Relaxed structures from a DFT study of Hg on Ga's site in InGaZnO4 (P2/m)

They can include metastable forms and reference structures, such as a clean host or a free molecule. Learned potentials proposed many of the starting structures, and made any amorphous part.

A periodic cell (Ga23HgIn24O96Zn24, charge -1), relaxed in DD-r2SCAN (24.7% exact exchange):
168
Lattice="-9.4467 3.2725 -8.5453 -1.9887 -9.8174 8.5453 -7.7065 6.545 8.5453" pbc="T T T"
O -11.376 4.906 -5.372
O -8.567 3.27 -5.244
In -7.585 1.636 -4.272
In -10.433 -0.015 -4.172
In -10.432 3.289 -4.169
O -6.63 -0.003 -3.288
O -12.351 3.321 -3.214
O -9.488 -1.654 -3.133
O -9.45 1.635 -3.093
Zn -12.368 0.003 -1.258
Zn -6.651 0.01 -1.311
Ga -3.798 1.664 -1.275
Zn -12.363 3.289 -1.257
Zn -6.656 3.274 -1.31
Zn -12.363 6.55 -1.316
Ga -15.203 8.18 -1.25
Ga -9.486 -1.647 -1.205
Ga -9.485 1.641 -1.184
Ga -9.493 4.914 -1.202
O -4.707 0.064 -1.126
O -10.402 -3.278 -1.023
O -10.39 -0.006 -1.012
O -10.393 3.279 -1.029
O -7.65 -1.637 -0.915
O -13.394 1.648 -0.916
O -7.653 1.643 -0.888
O -13.378 4.927 -0.913
O -4.08 -1.641 0.735
O -9.459 -4.901 0.912
O -9.472 -1.645 0.919
O -0.86 0.282 0.866
O -9.492 1.647 0.926
O -3.755 1.642 0.933
O -15.177 4.892 0.915
O -9.484 4.911 0.921
O -15.201 8.18 0.924
O -6.757 -3.292 1.025
O -12.466 -3.216 1.029
O -12.465 0.018 1.022
O -6.77 0.012 1.048
O -12.452 3.277 1.021
O -12.455 6.55 1.037
O -6.756 3.279 1.053
Ga -7.644 -4.915 1.215
Ga -13.385 -1.61 1.212
Ga -7.631 -1.644 1.215
Ga -7.655 1.643 1.236
Ga -13.378 1.651 1.219
Ga -13.358 4.915 1.221
Zn -10.458 -6.53 1.329
Zn -10.502 -3.286 1.286
Zn -4.798 -3.307 1.314
Hg -1.917 -1.643 1.281
Zn -10.49 -0.008 1.296
Zn -4.802 0.028 1.31
Zn -10.493 3.283 1.345
Zn -16.176 6.525 1.322
O -7.653 -4.909 3.149
O -7.641 -1.651 3.145
O -13.379 -1.629 3.142
O -13.385 1.644 3.135
O -13.378 4.909 3.142
O -13.384 8.18 3.142
O -7.658 1.636 3.161
O -7.673 4.907 3.188
O -10.541 -3.282 3.264
O -4.806 -3.258 3.291
O -10.532 -0.01 3.258
O -4.802 -0.02 3.287
O -16.273 3.283 3.252
O -10.533 3.281 3.303
O -4.829 3.265 3.268
O -10.532 6.53 3.302
O -16.283 6.552 3.292
O -1.923 -1.634 3.429
In -6.714 -6.541 4.237
In -15.294 -1.633 4.247
In -12.435 -0.006 4.238
In -9.568 -4.912 4.271
In -3.85 -4.909 4.265
In -12.43 -3.27 4.264
In -6.705 -3.275 4.265
In -9.567 -1.647 4.253
In -6.705 -0.005 4.252
In -15.299 1.641 4.253
In -9.571 1.627 4.293
In -3.851 1.639 4.267
In -12.44 3.272 4.278
In -6.715 3.268 4.291
In -15.293 4.91 4.252
In -12.439 6.547 4.272
In -3.855 -1.635 4.368
In -9.583 4.907 4.384
O -14.322 0.002 5.246
O -8.587 -0.031 5.246
O -14.344 3.273 5.245
O -5.791 -8.15 5.341
O -8.593 -6.544 5.265
O -2.874 -6.532 5.259
O -14.317 -3.257 5.259
O -8.596 -3.279 5.259
O -2.904 -3.316 5.333
O -11.51 1.601 5.333
O -8.589 3.242 5.292
O -11.474 -4.887 5.408
O -5.776 -4.911 5.383
O -11.488 -1.64 5.371
O -5.781 -1.64 5.406
O -5.761 1.616 5.378
O -17.2 1.655 5.373
O -11.549 4.91 5.374
Zn -2.923 -6.52 7.23
Zn -8.646 -3.292 7.232
Zn -14.361 -0.004 7.216
Zn -8.646 -0.036 7.222
Zn -14.357 3.262 7.224
Ga -5.781 -4.903 7.308
Ga -11.491 -1.65 7.302
Ga -5.782 -1.631 7.334
Ga -17.2 1.63 7.307
Ga -11.504 1.604 7.266
Ga -5.763 1.641 7.311
Zn -8.648 3.228 7.301
Ga -11.548 4.907 7.332
Zn -8.649 6.583 7.307
O -18.064 -0.007 7.448
O -12.412 3.205 7.403
O -9.691 4.905 7.435
O -3.983 -8.107 7.534
O -6.69 -6.526 7.525
O -12.394 -3.276 7.51
O -6.684 -3.27 7.518
O -12.404 -0.026 7.509
O -6.68 0.007 7.518
O -9.699 1.555 7.515
O -6.627 3.278 7.452
O -9.653 -4.918 7.624
O -3.959 -4.896 7.637
O -9.667 -1.671 7.606
O -15.362 -1.636 7.627
O -15.368 1.628 7.602
O -8.567 2.98 9.4
O -5.77 -4.898 9.478
O -11.48 -1.652 9.465
O -5.765 -1.633 9.458
O -11.46 1.628 9.464
O -8.749 -3.294 9.582
O -8.751 -0.066 9.566
O -14.451 -0.002 9.578
Ga -3.915 -8.113 9.783
Zn -6.774 -6.547 9.838
Ga -9.649 -4.918 9.814
Zn -6.786 -3.267 9.844
Ga -9.657 -1.674 9.781
Ga -15.358 -1.637 9.758
Zn -12.482 -0.005 9.83
Zn -6.788 0.013 9.825
Ga -9.634 1.563 9.781
Zn -12.488 -3.277 9.883
O -9.654 -1.646 11.706
O -9.637 1.647 11.711
O -6.827 -3.263 11.811
O -12.519 0.005 11.805
In -8.709 -3.272 12.842
In -11.563 -1.635 12.836
In -8.704 -0.001 12.805
O -10.582 -3.248 13.842
O -7.734 -4.909 13.908

A periodic cell (Ga23HgIn24O96Zn24, charge +1), relaxed in r2SCAN:
168
Lattice="-9.5138 3.2959 -8.5977 -2.0024 -9.8877 8.5977 -7.7605 6.5918 8.5977" pbc="T T T"
O -11.457 4.933 -5.426
O -8.633 3.29 -5.302
In -7.635 1.648 -4.303
In -10.493 -0.033 -4.223
In -10.495 3.328 -4.226
O -6.666 -0.004 -3.298
O -12.415 3.292 -3.284
O -9.55 -1.671 -3.156
O -9.567 1.648 -3.163
Zn -12.456 0.015 -1.288
Zn -6.726 0.021 -1.319
Ga -3.828 1.678 -1.26
Zn -12.449 3.299 -1.294
Zn -6.709 3.303 -1.321
Zn -12.447 6.59 -1.32
Ga -9.56 -1.651 -1.211
Ga -9.572 1.655 -1.213
Ga -9.563 4.95 -1.214
Ga -15.305 8.234 -1.244
O -4.754 0.048 -1.072
O -10.478 3.305 -1.05
O -10.48 -3.297 -1.026
O -10.478 0.001 -1.043
O -7.707 -1.643 -0.915
O -13.483 1.661 -0.939
O -7.727 1.664 -0.925
O -13.458 4.944 -0.937
O -4.082 -1.642 0.815
O -9.538 -4.927 0.913
O -9.555 -1.64 0.917
O -0.886 0.239 0.868
O -9.57 1.657 0.92
O -3.79 1.66 0.921
O -15.274 4.917 0.924
O -9.558 4.939 0.934
O -15.31 8.237 0.922
O -6.81 -3.303 1.026
O -12.548 -3.24 1.018
O -12.545 0.019 1.014
O -6.827 0.027 1.044
O -12.535 3.293 1.026
O -6.802 3.297 1.049
O -12.541 6.587 1.038
Ga -7.701 -4.949 1.222
Hg -1.941 -1.654 1.22
Ga -13.473 -1.614 1.225
Ga -7.704 -1.643 1.225
Ga -13.465 1.659 1.233
Ga -7.728 1.667 1.244
Ga -13.437 4.939 1.236
Zn -10.506 -6.572 1.329
Zn -4.861 -3.353 1.323
Zn -10.573 -3.291 1.296
Zn -10.573 0.002 1.313
Zn -4.869 0.069 1.314
Zn -10.573 3.3 1.335
Zn -16.254 6.561 1.329
O -7.711 -4.943 3.165
O -1.952 -1.652 3.249
O -13.47 -1.641 3.162
O -7.706 -1.65 3.165
O -13.468 1.652 3.166
O -7.729 1.667 3.192
O -13.449 4.941 3.18
O -7.724 4.94 3.202
O -13.474 8.237 3.162
O -10.619 -3.3 3.276
O -4.849 -3.286 3.297
O -10.615 0.002 3.285
O -4.85 -0.007 3.29
O -16.375 3.3 3.279
O -10.61 3.298 3.313
O -4.863 3.291 3.282
O -16.39 6.594 3.297
O -10.607 6.587 3.308
In -6.763 -6.586 4.275
In -9.636 -4.94 4.291
In -3.882 -4.942 4.298
In -12.515 -3.285 4.294
In -6.768 -3.298 4.295
In -9.642 -1.652 4.288
In -15.396 -1.648 4.282
In -12.522 -0.003 4.288
In -6.768 0.002 4.285
In -15.398 1.646 4.29
In -9.645 1.643 4.324
In -3.879 1.651 4.291
In -12.519 3.291 4.309
In -6.759 3.294 4.318
In -15.391 4.937 4.291
In -9.639 4.943 4.319
In -12.52 6.597 4.297
In -3.923 -1.645 4.362
O -8.664 -6.59 5.297
O -2.895 -6.578 5.301
O -14.416 -3.296 5.296
O -8.666 -3.297 5.301
O -2.9 -3.284 5.322
O -14.421 -0.003 5.299
O -8.66 -0.013 5.302
O -14.425 3.295 5.302
O -5.825 -8.224 5.402
O -11.555 -4.921 5.435
O -5.813 -4.941 5.417
O -11.568 -1.647 5.419
O -5.833 -1.646 5.435
O -11.579 1.634 5.41
O -5.804 1.631 5.417
O -17.324 1.654 5.418
O -8.671 3.301 5.365
O -11.563 4.947 5.453
Zn -2.938 -6.55 7.28
Zn -8.707 -3.312 7.281
Zn -14.458 -0.008 7.276
Zn -8.699 -0.05 7.279
Ga -11.582 1.62 7.346
Zn -8.66 3.196 7.323
Zn -14.476 3.288 7.281
Zn -8.665 6.685 7.322
Ga -5.822 -4.933 7.358
Ga -11.57 -1.659 7.362
Ga -5.822 -1.648 7.383
Ga -5.789 1.633 7.359
Ga -17.314 1.654 7.359
Ga -11.673 4.946 7.368
O -18.202 -0.005 7.527
O -12.504 3.252 7.521
O -6.68 3.287 7.533
O -3.992 -8.174 7.615
O -6.743 -6.574 7.571
O -12.484 -3.299 7.57
O -6.738 -3.293 7.568
O -12.489 -0.019 7.576
O -6.731 0.003 7.579
O -9.745 1.576 7.626
O -9.722 -4.948 7.682
O -3.974 -4.917 7.659
O -15.465 -1.656 7.68
O -9.727 -1.677 7.674
O -15.471 1.637 7.663
O -9.749 4.94 7.718
O -5.802 -4.936 9.518
O -11.56 -1.661 9.531
O -5.796 -1.654 9.516
O -11.549 1.643 9.522
O -8.638 3.051 9.474
O -8.799 -3.319 9.648
O -8.797 -0.065 9.646
O -14.551 -0.002 9.632
Ga -3.954 -8.152 9.84
Ga -9.715 -4.952 9.848
Ga -15.456 -1.652 9.817
Ga -9.72 -1.692 9.842
Ga -9.71 1.557 9.845
Zn -6.829 -6.577 9.897
Zn -12.576 -3.3 9.92
Zn -6.826 -3.295 9.906
Zn -12.578 -0.014 9.897
Zn -6.817 -0.005 9.897
O -9.728 -1.673 11.793
O -9.705 1.663 11.776
O -6.868 -3.294 11.884
O -12.611 0.004 11.879
In -8.762 -3.301 12.919
In -11.647 -1.642 12.913
In -8.759 -0.01 12.888
O -7.8 -4.95 14.013
O -10.678 -3.304 13.963

A periodic cell (Ga23HgIn24O96Zn24, net moment 1 μB), relaxed in r2SCAN:
168
Lattice="-9.5138 3.2959 -8.5977 -2.0024 -9.8877 8.5977 -7.7605 6.5918 8.5977" pbc="T T T"
O -11.459 4.939 -5.419
O -8.627 3.291 -5.293
In -7.636 1.648 -4.298
In -10.5 -0.025 -4.221
In -10.501 3.321 -4.223
O -6.67 -0.004 -3.299
O -12.423 3.312 -3.264
O -9.552 -1.668 -3.155
O -9.55 1.648 -3.144
Zn -12.455 0.011 -1.282
Zn -6.715 0.017 -1.316
Ga -3.826 1.678 -1.267
Zn -12.45 3.304 -1.284
Zn -6.706 3.3 -1.318
Zn -12.45 6.593 -1.32
Ga -9.558 -1.654 -1.212
Ga -9.565 1.654 -1.207
Ga -9.563 4.949 -1.213
Ga -15.307 8.236 -1.247
O -4.751 0.057 -1.103
O -10.48 -3.299 -1.026
O -10.474 -0.002 -1.031
O -10.476 3.303 -1.04
O -7.705 -1.646 -0.918
O -13.484 1.66 -0.93
O -7.719 1.66 -0.914
O -13.462 4.951 -0.929
O -4.11 -1.648 0.78
O -9.533 -4.931 0.914
O -9.549 -1.648 0.919
O -0.87 0.266 0.877
O -9.566 1.657 0.924
O -3.789 1.657 0.926
O -15.278 4.921 0.923
O -9.556 4.942 0.931
O -15.31 8.237 0.923
O -6.806 -3.309 1.025
O -12.548 -3.238 1.023
O -12.547 0.02 1.021
O -6.822 0.021 1.045
O -12.535 3.296 1.024
O -6.799 3.298 1.048
O -12.54 6.591 1.037
Ga -7.699 -4.95 1.221
Hg -1.936 -1.653 1.238
Ga -13.475 -1.616 1.219
Ga -7.696 -1.649 1.222
Ga -13.468 1.661 1.228
Ga -7.721 1.662 1.242
Ga -13.442 4.943 1.233
Zn -10.515 -6.575 1.332
Zn -10.574 -3.299 1.294
Zn -4.85 -3.347 1.324
Zn -10.569 -0.002 1.307
Zn -4.856 0.053 1.317
Zn -10.571 3.301 1.336
Zn -16.268 6.566 1.329
O -7.709 -4.943 3.166
O -7.701 -1.656 3.163
O -13.472 -1.641 3.16
O -13.474 1.656 3.16
O -7.722 1.659 3.186
O -13.455 4.943 3.174
O -7.722 4.94 3.198
O -13.475 8.236 3.162
O -10.617 -3.303 3.276
O -4.846 -3.286 3.301
O -1.943 -1.648 3.326
O -10.61 -0.004 3.279
O -4.845 -0.012 3.295
O -16.38 3.303 3.273
O -10.61 3.299 3.31
O -4.864 3.29 3.282
O -16.39 6.596 3.302
O -10.609 6.585 3.307
In -6.761 -6.587 4.27
In -9.635 -4.943 4.294
In -3.879 -4.944 4.296
In -12.517 -3.288 4.291
In -6.761 -3.298 4.295
In -9.638 -1.654 4.283
In -15.399 -1.646 4.277
In -12.522 -0.004 4.274
In -6.761 -0.001 4.283
In -15.402 1.649 4.285
In -9.642 1.642 4.322
In -3.879 1.651 4.293
In -12.521 3.293 4.311
In -6.761 3.293 4.32
In -15.395 4.941 4.286
In -9.641 4.942 4.336
In -12.521 6.596 4.302
In -3.903 -1.646 4.37
O -8.658 -6.59 5.301
O -2.894 -6.58 5.301
O -14.417 -3.289 5.298
O -8.662 -3.299 5.3
O -2.909 -3.307 5.338
O -14.421 0 5.292
O -8.654 -0.02 5.295
O -14.434 3.296 5.294
O -8.666 3.292 5.349
O -5.826 -8.217 5.391
O -11.555 -4.922 5.437
O -5.814 -4.944 5.418
O -11.568 -1.649 5.413
O -5.826 -1.648 5.437
O -11.583 1.623 5.391
O -5.803 1.63 5.416
O -17.323 1.66 5.414
O -11.58 4.946 5.439
Zn -2.941 -6.557 7.28
Zn -8.707 -3.313 7.281
Zn -14.459 -0.007 7.269
Zn -8.703 -0.044 7.275
Ga -11.584 1.617 7.332
Zn -8.679 3.216 7.33
Zn -14.47 3.285 7.278
Zn -8.682 6.665 7.331
Ga -5.822 -4.935 7.358
Ga -11.571 -1.66 7.356
Ga -5.822 -1.645 7.382
Ga -17.317 1.648 7.358
Ga -5.794 1.642 7.361
Ga -11.663 4.944 7.376
O -18.199 -0.006 7.513
O -12.505 3.239 7.485
O -6.678 3.293 7.518
O -4 -8.17 7.602
O -6.742 -6.573 7.573
O -12.485 -3.3 7.566
O -6.737 -3.293 7.567
O -12.493 -0.023 7.568
O -6.731 0.005 7.574
O -9.754 1.571 7.6
O -9.755 4.941 7.646
O -9.722 -4.95 7.679
O -3.978 -4.922 7.67
O -15.465 -1.652 7.678
O -9.73 -1.68 7.664
O -15.471 1.637 7.657
O -5.808 -4.935 9.524
O -11.561 -1.661 9.525
O -5.801 -1.65 9.515
O -11.547 1.641 9.518
O -8.627 3.022 9.471
O -8.801 -3.318 9.64
O -8.801 -0.067 9.633
O -14.549 -0.002 9.633
Ga -3.949 -8.16 9.837
Ga -15.46 -1.651 9.818
Ga -9.722 -1.689 9.84
Ga -9.706 1.564 9.838
Zn -6.825 -6.585 9.897
Ga -9.714 -4.953 9.852
Zn -12.576 -3.299 9.925
Zn -6.829 -3.293 9.905
Zn -12.574 -0.01 9.894
Zn -6.825 0.003 9.89
O -9.726 -1.668 11.785
O -9.707 1.658 11.776
O -6.872 -3.29 11.882
O -12.609 0.004 11.876
In -8.766 -3.299 12.921
In -11.645 -1.646 12.915
In -8.761 -0.006 12.886
O -10.672 -3.297 13.947
O -7.795 -4.948 14.006

A periodic cell (Ga23HgIn24O96Zn24, charge -1), relaxed in r2SCAN:
168
Lattice="-9.5138 3.2959 -8.5977 -2.0024 -9.8877 8.5977 -7.7605 6.5918 8.5977" pbc="T T T"
O -11.457 4.939 -5.41
O -8.628 3.293 -5.281
In -7.639 1.648 -4.296
In -10.506 -0.016 -4.196
In -10.506 3.314 -4.194
O -6.677 -0.004 -3.301
O -12.438 3.344 -3.228
O -9.553 -1.668 -3.149
O -9.518 1.647 -3.109
Zn -12.456 0.004 -1.262
Zn -6.698 0.011 -1.315
Ga -3.827 1.678 -1.278
Zn -12.451 3.314 -1.262
Zn -6.705 3.298 -1.315
Zn -12.451 6.597 -1.322
Ga -15.31 8.239 -1.255
Ga -9.553 -1.66 -1.208
Ga -9.553 1.653 -1.188
Ga -9.561 4.949 -1.206
O -4.744 0.067 -1.132
O -10.48 -3.303 -1.023
O -10.468 -0.006 -1.013
O -10.471 3.303 -1.031
O -7.699 -1.649 -0.918
O -13.486 1.66 -0.92
O -7.704 1.656 -0.892
O -13.469 4.964 -0.917
O -4.129 -1.654 0.738
O -9.529 -4.938 0.915
O -9.54 -1.658 0.922
O -0.854 0.291 0.859
O -9.561 1.659 0.93
O -3.785 1.654 0.935
O -15.287 4.929 0.918
O -9.554 4.947 0.926
O -15.311 8.238 0.926
O -6.799 -3.317 1.025
O -12.548 -3.238 1.031
O -12.548 0.019 1.022
O -12.534 3.301 1.022
O -12.537 6.597 1.039
O -6.812 0.013 1.05
O -6.798 3.302 1.055
Ga -7.697 -4.951 1.218
Ga -7.682 -1.656 1.219
Ga -13.478 -1.621 1.215
Ga -13.471 1.663 1.222
Ga -7.708 1.655 1.241
Ga -13.451 4.951 1.226
Zn -10.53 -6.58 1.338
Zn -10.575 -3.311 1.29
Zn -4.831 -3.334 1.324
Hg -1.934 -1.654 1.289
Zn -10.562 -0.009 1.3
Zn -4.835 0.031 1.317
Zn -10.567 3.307 1.35
Zn -16.289 6.575 1.331
O -7.708 -4.944 3.166
O -7.695 -1.663 3.162
O -13.474 -1.641 3.157
O -7.714 1.649 3.179
O -13.479 1.656 3.151
O -13.471 4.944 3.16
O -7.729 4.942 3.205
O -13.48 8.238 3.159
O -10.615 -3.307 3.276
O -4.839 -3.281 3.307
O -10.606 -0.01 3.27
O -4.835 -0.021 3.301
O -16.386 3.307 3.264
O -10.607 3.305 3.316
O -4.864 3.289 3.281
O -16.398 6.599 3.307
O -10.606 6.577 3.315
O -1.936 -1.646 3.447
In -6.761 -6.587 4.263
In -9.635 -4.947 4.296
In -3.877 -4.944 4.292
In -12.518 -3.293 4.288
In -6.753 -3.299 4.293
In -9.634 -1.659 4.278
In -15.401 -1.644 4.271
In -12.522 -0.006 4.262
In -6.752 -0.005 4.278
In -9.638 1.639 4.319
In -15.407 1.653 4.278
In -3.878 1.651 4.292
In -12.527 3.294 4.305
In -6.762 3.291 4.319
In -15.4 4.945 4.278
In -12.526 6.595 4.299
In -3.884 -1.646 4.397
In -9.649 4.942 4.405
O -8.653 -6.59 5.304
O -2.894 -6.579 5.298
O -14.418 -3.28 5.297
O -8.657 -3.303 5.298
O -14.423 0.003 5.284
O -8.648 -0.032 5.285
O -14.446 3.296 5.284
O -8.652 3.266 5.335
O -5.83 -8.207 5.377
O -11.553 -4.92 5.444
O -5.816 -4.946 5.42
O -2.924 -3.339 5.372
O -11.568 -1.652 5.406
O -5.823 -1.651 5.443
O -11.59 1.611 5.368
O -5.801 1.627 5.414
O -17.321 1.669 5.408
O -11.627 4.945 5.412
Zn -2.943 -6.566 7.277
Zn -8.708 -3.315 7.28
Zn -14.463 -0.004 7.261
Zn -8.708 -0.038 7.269
Ga -11.587 1.614 7.314
Zn -8.709 3.25 7.349
Zn -14.457 3.284 7.273
Ga -5.824 -4.937 7.357
Ga -11.573 -1.662 7.351
Ga -5.824 -1.642 7.383
Ga -17.321 1.641 7.355
Ga -5.804 1.654 7.36
O -12.504 3.226 7.447
Ga -11.632 4.942 7.38
Zn -8.71 6.631 7.355
O -18.195 -0.009 7.493
O -6.677 3.304 7.497
O -9.759 4.94 7.496
O -4.01 -8.162 7.585
O -6.743 -6.572 7.577
O -12.487 -3.3 7.562
O -6.737 -3.293 7.57
O -12.498 -0.027 7.56
O -6.733 0.009 7.571
O -9.767 1.563 7.568
O -9.719 -4.953 7.676
O -3.984 -4.931 7.684
O -9.732 -1.683 7.656
O -15.466 -1.648 7.676
O -15.472 1.638 7.65
O -8.615 2.994 9.446
O -5.814 -4.933 9.532
O -11.564 -1.664 9.52
O -5.808 -1.645 9.514
O -11.545 1.639 9.518
O -8.805 -3.318 9.636
O -8.808 -0.068 9.621
O -14.548 -0.003 9.633
Ga -3.942 -8.171 9.835
Ga -9.725 -1.686 9.837
Ga -15.464 -1.649 9.815
Ga -9.702 1.574 9.834
Zn -6.821 -6.593 9.895
Ga -9.715 -4.953 9.87
Zn -12.576 -3.3 9.941
Zn -6.833 -3.29 9.901
Zn -12.57 -0.005 9.888
Zn -6.835 0.015 9.881
O -9.723 -1.66 11.776
O -9.705 1.661 11.779
O -6.875 -3.285 11.876
O -12.607 0.005 11.87
In -8.77 -3.295 12.922
In -11.644 -1.647 12.915
In -8.765 -0.001 12.88
O -10.658 -3.272 13.938
O -7.787 -4.945 13.994
